Relaxed structures: P-3m1 HfS2(0001) on R-3m GaGeTe(0001)

4 cells of HfS2(0001) on 3 of GaGeTe(0001), with [2-1-10] along [10-10]; the film is strained by −3.3% and −3.3% in the plane and +3.3% along its normal. The learned potential PET-MAD placed the film on the substrate, for up to three pairs of terminations. DFT then relaxed up to 6 Å on each side of the interface, with the rest of the substrate held and the rest of the film rigid, and the same atoms of each slab alone.

The interface (12 Ga, 12 Ge, 16 Hf, 32 S and 12 Te atoms), relaxed in r2SCAN+rVV10:
84
Lattice="0 7.0215 0 -6.0808 -3.5107 0 0 0 57.6" pbc="T T F"
Te -4.046 0.002 6.614
Te -6.073 3.513 6.614
Te -2.019 3.513 6.614
Ga -6.074 1.173 7.871
Ga -2.021 1.173 7.871
Ga -4.047 4.684 7.871
Ge -6.08 1.17 10.294
Ge -2.026 1.17 10.294
Ge -4.053 4.681 10.294
Ge -2.027 -1.17 11.106
Ge -4.054 2.341 11.106
Ge 0 2.341 11.106
Ga -2.027 -1.17 13.53
Ga -4.054 2.341 13.53
Ga 0 2.341 13.53
Te -4.054 0 14.79
Te 0 0 14.79
Te -2.027 3.511 14.79
Te -2.027 -1.17 18.356
Te -4.054 2.341 18.356
Te 0 2.341 18.356
Ga -4.054 0 19.616
Ga 0 0 19.616
Ga -2.027 3.511 19.616
Ge -4.054 0 22.04
Ge 0 0 22.04
Ge -2.027 3.511 22.04
Ge -4.054 -2.34 22.831
Ge -6.079 1.17 22.832
Ge -2.026 1.168 22.83
Ga -4.058 -2.337 25.257
Ga -2.029 1.164 25.255
Ga -0.001 4.682 25.258
Te -4.048 2.344 26.503
Te -0.01 2.341 26.506
Te -2.029 5.845 26.512
S -4.989 -1.655 29.97
S -1.951 0.114 29.968
S -5.003 1.859 29.973
S -1.954 3.616 29.953
Hf -6.007 -3.404 31.465
Hf -2.964 -1.648 31.457
Hf -6.008 0.104 31.46
Hf -2.968 1.864 31.458
S -3.979 0.107 32.943
S -0.942 1.865 32.949
S -3.976 3.62 32.947
S -0.941 5.371 32.948
S -4.99 -1.646 35.921
S -1.95 0.109 35.921
S -4.99 1.864 35.921
S -1.95 3.62 35.921
Hf -6.003 -3.401 37.415
Hf -2.963 -1.646 37.415
Hf -6.003 0.11 37.415
Hf -2.963 1.865 37.415
S -3.979 0.11 38.908
S -0.939 1.866 38.908
S -3.979 3.621 38.908
S -0.939 5.377 38.908
S -4.99 -1.646 42
S -1.95 0.109 42
S -4.99 1.864 42
S -1.95 3.62 42
Hf -6.003 -3.401 43.494
Hf -2.963 -1.646 43.494
Hf -6.003 0.11 43.494
Hf -2.963 1.865 43.494
S -3.979 0.11 44.987
S -0.939 1.866 44.987
S -3.979 3.621 44.987
S -0.939 5.377 44.987
S -4.986 -1.637 47.995
S -1.945 0.118 47.995
S -4.986 1.873 47.995
S -1.945 3.629 47.995
Hf -6.001 -3.398 49.483
Hf -2.961 -1.643 49.483
Hf -6.001 0.112 49.483
Hf -2.961 1.868 49.483
S -3.975 0.117 50.975
S -0.935 1.872 50.975
S -3.975 3.628 50.975
S -0.935 5.383 50.975

The strained slab of P-3m1 HfS2(0001) alone (16 Hf and 32 S atoms), relaxed in r2SCAN+rVV10:
48
Lattice="0 7.0215 0 -6.0808 -3.5107 0 0 0 34.56" pbc="T T F"
S -4.99 -1.65 6.749
S -1.952 0.103 6.75
S -4.99 1.86 6.747
S -1.951 3.616 6.75
Hf -6 -3.408 8.24
Hf -2.96 -1.653 8.245
Hf -6.001 0.102 8.242
Hf -2.96 1.857 8.242
S -3.978 0.106 9.731
S -0.937 1.861 9.732
S -3.978 3.615 9.731
S -0.937 5.372 9.732
S -4.99 -1.647 12.759
S -1.949 0.108 12.759
S -4.99 1.863 12.759
S -1.949 3.619 12.759
Hf -6.003 -3.402 14.252
Hf -2.963 -1.647 14.252
Hf -6.003 0.109 14.252
Hf -2.963 1.864 14.252
S -3.979 0.109 15.746
S -0.938 1.865 15.746
S -3.979 3.62 15.746
S -0.938 5.376 15.746
S -4.99 -1.647 18.838
S -1.949 0.108 18.838
S -4.99 1.863 18.838
S -1.949 3.619 18.838
Hf -6.003 -3.402 20.331
Hf -2.963 -1.647 20.331
Hf -6.003 0.109 20.331
Hf -2.963 1.864 20.331
S -3.979 0.109 21.825
S -0.938 1.865 21.825
S -3.979 3.62 21.825
S -0.938 5.376 21.825
S -4.986 -1.638 24.832
S -1.945 0.117 24.832
S -4.986 1.872 24.832
S -1.945 3.628 24.832
Hf -6.001 -3.399 26.32
Hf -2.961 -1.644 26.32
Hf -6.001 0.111 26.32
Hf -2.961 1.867 26.32
S -3.975 0.116 27.813
S -0.935 1.871 27.813
S -3.975 3.627 27.813
S -0.935 5.382 27.813
